Relaxed structures from a DFT study of interstitial N in a stack of monoclinic HfO2(010) between W(110) electrodes with 5.6 more O per nm²

They can include metastable forms and reference structures, such as a clean host or a free molecule. Learned potentials proposed many of the starting structures, and made any amorphous part.

A periodic cell (Hf56NO124W75), relaxed in r2SCAN:
256
Lattice="10.59 0 0 -1.6816 10.0883 0 -0.566 0.2273 30.3975" pbc="T T T"
W 2.51 0.92 0.038
W 5.676 6.904 -0.002
W 10.456 0.101 0.119
W 2.664 3.541 0.061
W 0.256 5.531 0.081
W 3.051 8.856 0.064
W 6.393 0.494 2.134
W 4.444 7.899 2.141
W 9.097 1.167 2.218
W 3.956 2.509 2.223
W 6.651 3.18 2.156
W 9.351 3.847 2.208
W 1.448 4.522 2.241
W 4.183 5.205 2.187
W 6.886 5.871 2.163
W -1.012 6.554 2.2
W 1.687 7.206 2.241
W 7.151 8.564 2.184
W -0.728 9.237 2.245
W 1.988 9.895 2.199
W 1.211 1.844 2.256
W 2.422 0.826 4.444
W 5.164 1.503 4.391
W 7.864 2.164 4.427
W -0.033 2.852 4.449
W 2.694 3.513 4.42
W 5.427 4.19 4.4
W 8.133 4.865 4.441
W 2.962 6.209 4.407
W 5.676 6.881 4.41
W 8.382 7.549 4.445
W 0.494 8.22 4.45
W 3.223 8.908 4.414
W 5.925 9.563 4.425
W 10.31 0.153 4.465
W 0.238 5.532 4.485
W 1.202 1.832 6.647
W 3.897 2.515 6.607
W 6.642 3.194 6.643
W 4.168 5.199 6.585
W 2.022 9.892 6.608
W 6.383 0.475 6.704
W 9.102 1.176 6.704
W 9.351 3.854 6.735
W 1.449 4.511 6.658
W 6.918 5.869 6.656
W 1.765 7.225 6.681
W 4.438 7.881 6.674
W 7.156 8.559 6.683
W -0.744 9.213 6.712
W -0.993 6.532 6.752
W 5.395 4.236 8.707
W 2.415 0.784 8.822
W 4.999 1.426 8.778
W 2.95 6.077 8.844
W 5.593 6.907 8.77
W 0.653 8.265 8.769
W 5.911 9.621 8.835
W 10.323 0.183 8.871
W 7.752 2.218 8.941
W 2.653 3.413 8.867
W 0.409 5.522 8.938
W -0.015 2.858 8.959
W 8.136 4.839 9.014
W 8.238 7.505 9.002
W 3.205 8.92 9.09
N 5.808 2.783 9.95
O -0.465 7.173 10.105
O 4.995 8.318 10.197
O -0.701 4.539 10.294
O 4.668 5.795 10.476
O 8.158 8.961 10.488
O 7.833 0.768 10.583
O 5.197 0.433 10.652
O -0.231 1.503 10.651
O 8.001 3.338 10.737
O 1.817 5.845 10.656
O 7.695 6.225 10.725
O 2.443 0.66 10.84
O 2.009 8.43 10.762
O 3.077 3.334 10.878
Hf 1.46 2.211 11.63
Hf 6.579 2.032 11.668
Hf 5.96 7.124 11.692
Hf 0.704 7.202 11.806
Hf 9.352 0.094 12.028
Hf 3.206 4.972 12.035
Hf 8.441 4.801 12.09
Hf 2.231 10.04 12.143
O 1.459 3.939 12.748
O 6.035 8.906 12.658
O 6.713 3.835 12.778
O 0.638 8.875 12.896
O -0.697 6.223 13.005
O 0.145 1.277 13.148
O 4.636 6.309 13.051
O 5.366 1.249 13.167
O 8.051 1.299 13.211
O 1.987 6.334 13.234
O 7.234 6.267 13.234
O 2.736 1.331 13.271
O 3.316 8.855 13.484
O 8.547 8.916 13.489
O 9.401 3.804 13.558
O 4.068 3.881 13.562
Hf 4.995 9.927 14.194
Hf 0.518 4.894 14.251
Hf 5.807 4.905 14.254
Hf -0.358 9.995 14.271
Hf 9.354 2.118 14.705
Hf 4.052 2.156 14.708
Hf 3.24 7.202 14.693
Hf 8.511 7.214 14.652
O 0.512 3.172 15.348
O -0.36 8.232 15.343
O 5.003 8.218 15.299
O 5.796 3.186 15.355
O 2.634 0.749 15.744
O 7.928 0.729 15.706
O -0.869 5.793 15.747
O 1.785 5.792 15.718
O 7.082 5.788 15.728
O -0.017 0.736 15.807
O 5.293 0.726 15.775
O 4.436 5.8 15.775
O 2.317 8.242 16.145
O 3.15 3.196 16.187
O 8.448 3.18 16.168
O 7.61 8.231 16.15
Hf 6.71 2.12 16.833
Hf 0.564 7.179 16.826
Hf 5.878 7.17 16.838
Hf 1.416 2.136 16.861
Hf 3.152 4.935 17.274
Hf 8.445 4.926 17.258
Hf 2.32 9.975 17.265
Hf 7.605 9.959 17.28
O 1.414 3.882 17.927
O 6.71 3.871 17.921
O 0.575 8.92 17.919
O 5.863 8.916 17.916
O 0.128 1.261 18.314
O 5.424 1.269 18.298
O -0.72 6.31 18.282
O 4.583 6.313 18.294
O 2.778 1.272 18.379
O 8.071 1.262 18.381
O 1.933 6.327 18.365
O 7.23 6.316 18.377
O 4.06 3.879 18.758
O 9.347 3.871 18.751
O 3.223 8.924 18.755
O 8.505 8.915 18.767
Hf 0.495 4.917 19.419
Hf 5.801 4.915 19.424
Hf -0.331 9.961 19.426
Hf 4.963 9.97 19.428
Hf 4.054 2.139 19.86
Hf 9.348 2.142 19.872
Hf 3.214 7.19 19.852
Hf 8.507 7.183 19.867
O 0.494 3.179 20.505
O 5.791 3.185 20.523
O -0.338 8.227 20.508
O 4.964 8.237 20.513
O 2.631 0.733 20.879
O 7.925 0.741 20.906
O 1.783 5.799 20.858
O 7.077 5.805 20.887
O -0.021 0.748 21.001
O 5.281 0.75 20.978
O -0.859 5.79 20.958
O 4.438 5.803 20.957
O 3.122 3.184 21.31
O 8.425 3.19 21.332
O 2.307 8.24 21.337
O 7.618 8.238 21.371
Hf 1.405 2.116 22.019
Hf 6.705 2.13 22.029
Hf 0.577 7.171 22.003
Hf 5.874 7.2 22.017
Hf 3.152 4.927 22.409
Hf 8.446 4.933 22.448
Hf 2.329 9.971 22.453
Hf 7.603 9.971 22.487
O 1.418 3.866 23.064
O 6.717 3.868 23.111
O 0.576 8.905 23.13
O 5.865 8.924 23.141
O 2.775 1.273 23.487
O 5.425 1.266 23.517
O -0.718 6.336 23.47
O 1.952 6.326 23.483
O 4.595 6.339 23.476
O 0.122 1.236 23.552
O 8.06 1.266 23.572
O 7.242 6.327 23.557
O 4.081 3.891 23.854
O 9.346 3.856 23.878
O 3.235 8.916 23.935
O 8.484 8.909 24.002
Hf 0.506 4.923 24.536
Hf 5.817 4.955 24.565
Hf -0.346 9.905 24.591
Hf 4.94 9.947 24.651
Hf 3.978 2.185 25.003
Hf 3.257 7.16 25.027
Hf 9.277 2.156 25.078
Hf 8.52 7.173 25.117
O 0.394 3.214 25.638
O 5.627 3.313 25.75
O 4.943 8.238 25.797
O -0.385 8.264 25.838
O 1.855 5.769 25.933
O 2.538 0.779 25.953
O 7.818 0.773 26.107
O -0.798 5.776 26.065
O 4.494 5.803 26.129
O 7.142 5.769 26.052
O 5.178 0.895 26.28
O 2.946 3.222 26.351
O 8.201 3.259 26.37
O 2.267 8.314 26.392
O -0.198 0.864 26.497
O 7.499 8.263 26.575
Hf 0.766 7.016 27.138
Hf 6.565 2.345 27.243
Hf 5.95 6.994 27.21
Hf 1.218 2.342 27.286
Hf 2.034 10.01 27.435
Hf 3.486 4.716 27.686
Hf 8.835 4.782 27.701
Hf 7.351 9.96 27.663
O -0.527 3.177 28.285
O 2.312 1.055 28.447
O 2.426 6.357 28.398
O 4.793 3.056 28.549
O 1.905 3.801 28.493
O -0.25 5.948 28.484
O 7.487 1.066 28.639
O 7.648 6.352 28.642
O 1.012 8.578 28.612
O 7.286 3.721 28.707
O 5.052 5.786 28.69
O 5.755 8.463 28.688
O -1.817 9.03 29.015
O 3.377 10.261 29.025
W 4.603 1.782 30.348
W -0.535 2.999 30.271
W 4.826 4.403 30.35
W -0.111 8.489 30.335
W 5.442 9.819 30.28
W 7.447 2.365 30.374
W 7.583 5.054 30.371
W 2.381 6.436 30.381
W 7.856 7.682 30.353

A periodic cell (Hf56NO124W75), relaxed in r2SCAN:
256
Lattice="10.59 0 0 -1.6816 10.0883 0 -0.566 0.2273 30.3975" pbc="T T T"
W 2.523 0.919 0.043
W 5.689 6.9 0.003
W 10.474 0.102 0.124
W 2.677 3.539 0.063
W 0.272 5.532 0.082
W 3.069 8.854 0.068
W 6.408 0.494 2.138
W 4.459 7.9 2.146
W 9.112 1.166 2.217
W 3.974 2.509 2.228
W 6.665 3.179 2.166
W 9.366 3.847 2.207
W 1.467 4.52 2.246
W 4.198 5.202 2.192
W 6.899 5.869 2.167
W -0.996 6.553 2.204
W 1.701 7.204 2.245
W 7.168 8.561 2.18
W -0.711 9.239 2.249
W 2.004 9.896 2.201
W 1.23 1.846 2.261
W 5.178 1.504 4.401
W 7.881 2.169 4.435
W -0.014 2.849 4.447
W 2.715 3.513 4.432
W 5.439 4.188 4.42
W 2.976 6.208 4.413
W 5.687 6.878 4.412
W 8.397 7.545 4.443
W 3.238 8.908 4.413
W 5.94 9.566 4.425
W 10.334 0.147 4.457
W 2.449 0.826 4.454
W 8.146 4.861 4.45
W 0.249 5.532 4.486
W 0.511 8.22 4.456
W 1.222 1.826 6.642
W 3.942 2.514 6.644
W 4.181 5.197 6.609
W 2.059 9.905 6.641
W 6.404 0.471 6.681
W 9.128 1.162 6.687
W 6.65 3.181 6.675
W 9.363 3.854 6.731
W 1.464 4.513 6.657
W 6.921 5.864 6.657
W 1.768 7.231 6.682
W 4.442 7.881 6.667
W 7.177 8.559 6.673
W -0.724 9.211 6.711
W -0.984 6.523 6.762
W 2.44 0.79 8.8
W 5.338 4.265 8.816
W 2.935 6.106 8.848
W 5.594 6.937 8.76
W 0.661 8.267 8.78
W 5.917 9.591 8.792
W 10.354 0.15 8.889
W 5.146 1.528 8.884
W 7.878 2.134 8.889
W 0.008 2.852 8.94
W 2.622 3.433 8.86
W 0.399 5.505 8.943
W 8.034 4.815 8.984
W 8.252 7.522 9.012
W 3.206 8.955 9.094
O -0.464 7.144 10.091
N 5.252 2.948 10.237
O 4.995 8.322 10.195
O -0.73 4.476 10.29
O 4.672 5.798 10.411
O 8.234 8.944 10.543
O 7.855 0.764 10.561
O -0.234 1.508 10.649
O 7.837 3.342 10.605
O 5.244 0.403 10.661
O 1.807 5.876 10.669
O 7.693 6.204 10.698
O 2.483 0.721 10.837
O 1.983 8.455 10.757
O 2.879 3.409 10.869
Hf 6.508 2.03 11.602
Hf 1.428 2.203 11.661
Hf 5.962 7.126 11.677
Hf 0.682 7.215 11.811
Hf 9.331 0.09 12.026
Hf 8.43 4.775 12.054
Hf 3.157 4.976 12.062
Hf 2.216 10.051 12.142
O 6.026 8.897 12.651
O 6.728 3.823 12.758
O 1.458 3.926 12.817
O 0.621 8.892 12.892
O -0.717 6.212 12.99
O 4.627 6.306 13.017
O 0.116 1.271 13.161
O 5.346 1.255 13.157
O 8.015 1.298 13.196
O 1.965 6.346 13.241
O 7.234 6.255 13.208
O 2.709 1.332 13.281
O 9.392 3.789 13.527
O 4.07 3.874 13.544
O 3.303 8.858 13.478
O 8.527 8.915 13.505
Hf 5.804 4.896 14.227
Hf 4.98 9.937 14.177
Hf 0.487 4.899 14.267
Hf -0.38 9.991 14.283
Hf 8.491 7.208 14.645
Hf 9.325 2.113 14.696
Hf 4.037 2.158 14.705
Hf 3.229 7.212 14.695
O 5.78 3.19 15.348
O -0.37 8.222 15.338
O 4.993 8.223 15.29
O 0.468 3.179 15.368
O 7.911 0.729 15.7
O -0.892 5.793 15.748
O 1.768 5.795 15.723
O 7.065 5.789 15.711
O -0.037 0.736 15.808
O 2.615 0.749 15.75
O 5.276 0.73 15.769
O 4.423 5.801 15.758
O 2.306 8.245 16.145
O 3.128 3.202 16.174
O 8.421 3.185 16.154
O 7.599 8.227 16.151
Hf 6.694 2.122 16.826
Hf 0.551 7.18 16.83
Hf 5.864 7.169 16.826
Hf 1.397 2.14 16.86
Hf 3.141 4.938 17.268
Hf 8.429 4.924 17.256
Hf 2.306 9.98 17.265
Hf 7.59 9.956 17.278
O 1.408 3.883 17.93
O 6.696 3.871 17.918
O 0.564 8.922 17.918
O 5.848 8.915 17.91
O 0.116 1.261 18.314
O 5.412 1.269 18.294
O -0.731 6.31 18.282
O 4.572 6.314 18.285
O 2.766 1.275 18.379
O 8.058 1.263 18.376
O 1.923 6.329 18.364
O 7.218 6.316 18.37
O 9.338 3.87 18.744
O 4.051 3.879 18.751
O 3.211 8.926 18.755
O 8.493 8.916 18.766
Hf 0.486 4.918 19.419
Hf 5.79 4.918 19.421
Hf -0.341 9.964 19.427
Hf 4.953 9.971 19.425
Hf 3.205 7.192 19.85
Hf 4.045 2.141 19.858
Hf 9.339 2.141 19.869
Hf 8.498 7.183 19.864
O 0.483 3.18 20.505
O 5.782 3.188 20.521
O -0.347 8.228 20.507
O 4.957 8.238 20.51
O 2.623 0.734 20.879
O 7.918 0.742 20.902
O 1.776 5.801 20.857
O 7.07 5.807 20.884
O -0.028 0.75 21
O 5.273 0.753 20.976
O -0.866 5.791 20.957
O 4.43 5.805 20.954
O 3.115 3.187 21.307
O 8.417 3.192 21.329
O 2.3 8.242 21.336
O 7.612 8.24 21.37
Hf 1.4 2.118 22.018
Hf 6.699 2.132 22.026
Hf 0.571 7.174 22.002
Hf 5.869 7.202 22.015
Hf 3.148 4.928 22.409
Hf 8.442 4.933 22.448
Hf 2.325 9.972 22.454
Hf 7.599 9.972 22.488
O 1.415 3.868 23.063
O 6.713 3.87 23.109
O 0.573 8.907 23.13
O 5.861 8.926 23.141
O 2.773 1.276 23.486
O 5.423 1.267 23.516
O -0.721 6.338 23.47
O 1.949 6.329 23.481
O 4.593 6.34 23.474
O 0.119 1.237 23.551
O 8.057 1.268 23.572
O 7.239 6.329 23.555
O 4.079 3.893 23.854
O 9.345 3.857 23.877
O 3.235 8.918 23.934
O 8.482 8.911 24.002
Hf 0.505 4.926 24.536
Hf 5.816 4.957 24.566
Hf -0.348 9.907 24.593
Hf 4.939 9.95 24.652
Hf 3.98 2.188 25.002
Hf 3.258 7.162 25.027
Hf 9.279 2.157 25.077
Hf 8.521 7.173 25.116
O 0.396 3.216 25.637
O 5.631 3.314 25.749
O 4.943 8.241 25.8
O -0.384 8.265 25.837
O 1.857 5.771 25.929
O 2.541 0.781 25.953
O 7.822 0.775 26.108
O -0.797 5.778 26.066
O 4.497 5.806 26.13
O 7.144 5.772 26.051
O 5.181 0.897 26.279
O 2.95 3.226 26.353
O 8.205 3.262 26.371
O 2.269 8.316 26.391
O -0.192 0.865 26.495
O 7.501 8.267 26.575
Hf 0.771 7.016 27.138
Hf 6.57 2.347 27.245
Hf 5.955 6.996 27.21
Hf 1.225 2.345 27.286
Hf 2.037 10.012 27.435
Hf 3.495 4.718 27.691
Hf 8.843 4.782 27.703
Hf 7.36 9.961 27.664
O -0.519 3.177 28.288
O 2.314 1.054 28.447
O 2.435 6.358 28.398
O 4.803 3.056 28.549
O 1.915 3.8 28.497
O -0.238 5.944 28.485
O 7.496 1.067 28.641
O 7.661 6.353 28.643
O 1.017 8.577 28.608
O 7.296 3.721 28.709
O 5.064 5.787 28.69
O 5.778 8.461 28.7
O -1.807 9.035 29.013
O 3.383 10.261 29.025
W -0.522 3.003 30.277
W -0.093 8.488 30.332
W 5.451 9.823 30.285
W 4.615 1.783 30.353
W 7.454 2.367 30.377
W 4.841 4.403 30.352
W 7.595 5.057 30.375
W 2.397 6.437 30.385
W 7.871 7.684 30.352

A periodic cell (Hf56NO124W75), relaxed in r2SCAN:
256
Lattice="10.59 0 0 -1.6816 10.0883 0 -0.566 0.2273 30.3975" pbc="T T T"
W 2.522 0.922 0.041
W 5.68 6.903 0.005
W 10.472 0.11 0.13
W 2.676 3.542 0.065
W 0.267 5.535 0.086
W 3.07 8.86 0.072
W 6.405 0.5 2.147
W 9.107 1.17 2.217
W 3.969 2.514 2.229
W 6.661 3.185 2.167
W 9.36 3.851 2.209
W 1.463 4.526 2.246
W 4.194 5.206 2.198
W 6.894 5.877 2.166
W -1.001 6.56 2.206
W 1.7 7.209 2.245
W 4.455 7.905 2.153
W 7.16 8.566 2.181
W 2.002 9.901 2.205
W 1.227 1.85 2.264
W -0.715 9.243 2.251
W 5.175 1.509 4.408
W 7.871 2.173 4.446
W -0.021 2.854 4.446
W 2.714 3.52 4.437
W 5.434 4.198 4.42
W 8.138 4.866 4.449
W 2.972 6.214 4.416
W 5.68 6.886 4.422
W 8.392 7.548 4.445
W 3.232 8.916 4.424
W 5.933 9.571 4.434
W 10.325 0.151 4.459
W 2.443 0.831 4.454
W 0.245 5.538 4.481
W 0.507 8.23 4.459
W 1.213 1.832 6.636
W 3.932 2.524 6.636
W 1.449 4.524 6.649
W 4.183 5.199 6.631
W 6.386 0.484 6.719
W 9.124 1.163 6.693
W 6.639 3.189 6.675
W 9.357 3.861 6.727
W 6.915 5.864 6.663
W 1.765 7.234 6.681
W 4.434 7.886 6.677
W 7.17 8.569 6.684
W -0.725 9.216 6.708
W 2.058 9.926 6.66
W -0.993 6.535 6.76
W 2.409 0.806 8.807
W 2.6 3.431 8.831
W 5.363 4.266 8.844
W 2.913 6.115 8.845
W 5.59 6.922 8.759
W 0.67 8.267 8.782
W 5.93 9.575 8.817
W 10.371 0.168 8.908
W 7.847 2.147 8.851
W -0.004 2.867 8.941
W 0.386 5.52 8.943
W 5.085 1.59 8.952
W 8.037 4.809 8.988
W 8.254 7.519 9.008
W 3.219 8.991 9.1
O -0.466 7.151 10.093
O 5.023 8.302 10.21
O -0.742 4.483 10.286
O 5.257 3.044 10.444
O 4.669 5.77 10.376
N 5.247 0.444 10.545
O 7.907 0.746 10.526
O 8.269 8.957 10.519
O 7.822 3.339 10.59
O -0.241 1.529 10.651
O 1.804 5.86 10.676
O 7.69 6.209 10.702
O 1.973 8.437 10.736
O 2.424 0.675 10.837
O 2.879 3.401 10.839
Hf 6.534 1.988 11.573
Hf 1.436 2.2 11.655
Hf 5.967 7.117 11.689
Hf 0.689 7.211 11.815
Hf 7.674 10.173 12.027
Hf 8.427 4.765 12.056
Hf 3.162 4.953 12.056
Hf 2.255 10.053 12.094
O 6.059 8.887 12.65
O 6.75 3.813 12.773
O 1.478 3.913 12.82
O 0.65 8.881 12.896
O -0.711 6.204 12.99
O 4.632 6.291 13
O 0.133 1.264 13.159
O 5.371 1.253 13.162
O 8.033 1.29 13.173
O 1.973 6.334 13.238
O 7.241 6.253 13.211
O 2.734 1.329 13.257
O 3.327 8.847 13.449
O 9.414 3.777 13.51
O 4.083 3.864 13.539
O 8.553 8.905 13.489
Hf 5.814 4.881 14.222
Hf 4.99 9.935 14.165
Hf 0.497 4.896 14.261
Hf -0.352 9.983 14.267
Hf 8.503 7.205 14.642
Hf 4.051 2.144 14.692
Hf 9.339 2.109 14.69
Hf 3.236 7.214 14.684
O -0.362 8.22 15.338
O 4.999 8.22 15.28
O 0.473 3.178 15.366
O 5.783 3.186 15.354
O 2.629 0.745 15.739
O 7.923 0.728 15.686
O -0.884 5.789 15.743
O 1.774 5.792 15.719
O 4.427 5.802 15.75
O 7.072 5.783 15.71
O -0.024 0.732 15.801
O 5.29 0.72 15.765
O 8.428 3.184 16.144
O 2.313 8.244 16.134
O 7.605 8.226 16.14
O 3.135 3.197 16.163
Hf 1.409 2.135 16.85
Hf 6.705 2.116 16.819
Hf 0.56 7.177 16.824
Hf 5.87 7.166 16.816
Hf 3.149 4.932 17.256
Hf 8.436 4.92 17.25
Hf 2.318 9.976 17.259
Hf 7.602 9.953 17.269
O 1.418 3.877 17.925
O 6.709 3.864 17.917
O 0.576 8.917 17.915
O 5.858 8.913 17.902
O 0.127 1.258 18.309
O 5.423 1.266 18.29
O -0.722 6.306 18.277
O 4.581 6.309 18.279
O 2.777 1.27 18.372
O 8.07 1.258 18.369
O 1.933 6.324 18.359
O 7.226 6.313 18.366
O 4.061 3.875 18.744
O 9.349 3.866 18.738
O 3.222 8.921 18.747
O 8.504 8.913 18.757
Hf 0.496 4.914 19.411
Hf 5.799 4.915 19.413
Hf -0.331 9.962 19.419
Hf 4.964 9.967 19.417
Hf 3.214 7.188 19.843
Hf 4.054 2.139 19.851
Hf 9.348 2.138 19.862
Hf 8.506 7.181 19.858
O 0.491 3.178 20.501
O 5.789 3.186 20.517
O -0.34 8.226 20.502
O 4.966 8.235 20.505
O 2.631 0.732 20.874
O 7.926 0.74 20.897
O 1.783 5.798 20.852
O 7.077 5.805 20.88
O -0.02 0.748 20.996
O 5.282 0.751 20.972
O -0.859 5.789 20.953
O 4.438 5.802 20.95
O 3.122 3.185 21.303
O 8.424 3.19 21.324
O 2.308 8.24 21.331
O 7.618 8.238 21.365
Hf 1.407 2.116 22.013
Hf 6.706 2.131 22.02
Hf 0.578 7.171 21.995
Hf 5.876 7.2 22.009
Hf 3.154 4.927 22.404
Hf 8.448 4.932 22.441
Hf 2.332 9.97 22.447
Hf 7.606 9.97 22.482
O 1.421 3.866 23.061
O 6.719 3.868 23.105
O 0.58 8.905 23.125
O 5.868 8.924 23.138
O 0.127 1.236 23.549
O 2.78 1.273 23.484
O 5.43 1.266 23.514
O -0.714 6.337 23.467
O 1.956 6.327 23.479
O 4.599 6.34 23.472
O 8.064 1.266 23.567
O 7.246 6.327 23.552
O 4.085 3.892 23.851
O 9.35 3.858 23.874
O 3.24 8.917 23.932
O 8.489 8.91 23.998
Hf 0.511 4.926 24.531
Hf 5.821 4.957 24.56
Hf -0.34 9.906 24.587
Hf 4.946 9.949 24.646
Hf 3.985 2.187 24.999
Hf 3.262 7.161 25.025
Hf 9.283 2.159 25.072
Hf 8.525 7.174 25.112
O 0.4 3.218 25.635
O 5.636 3.314 25.747
O 4.946 8.242 25.802
O -0.38 8.266 25.835
O 1.86 5.773 25.929
O 2.544 0.782 25.952
O 7.146 5.775 26.05
O 7.825 0.777 26.104
O -0.793 5.778 26.065
O 4.5 5.806 26.128
O 5.183 0.899 26.282
O 2.956 3.227 26.351
O 8.211 3.262 26.371
O 2.272 8.317 26.392
O -0.19 0.868 26.497
O 7.503 8.269 26.573
Hf 0.773 7.017 27.137
Hf 6.574 2.349 27.242
Hf 5.958 6.997 27.208
Hf 1.232 2.346 27.281
Hf 2.04 10.013 27.436
Hf 3.497 4.719 27.69
Hf 8.847 4.784 27.703
Hf 7.363 9.965 27.66
O -0.515 3.179 28.289
O 2.314 1.054 28.447
O 2.435 6.358 28.399
O 1.92 3.798 28.497
O -0.236 5.947 28.487
O 7.5 1.068 28.638
O 4.804 3.058 28.552
O 7.663 6.355 28.642
O 1.019 8.578 28.612
O 7.298 3.724 28.709
O 5.065 5.79 28.691
O 5.789 8.458 28.711
O -1.811 9.043 29.013
O 3.39 10.261 29.027
W -0.521 3.006 30.274
W 7.869 7.689 30.349
W -0.096 8.493 30.333
W 5.437 9.831 30.282
W 4.617 1.786 30.355
W 7.453 2.37 30.377
W 4.84 4.406 30.355
W 7.595 5.061 30.374
W 2.399 6.441 30.385
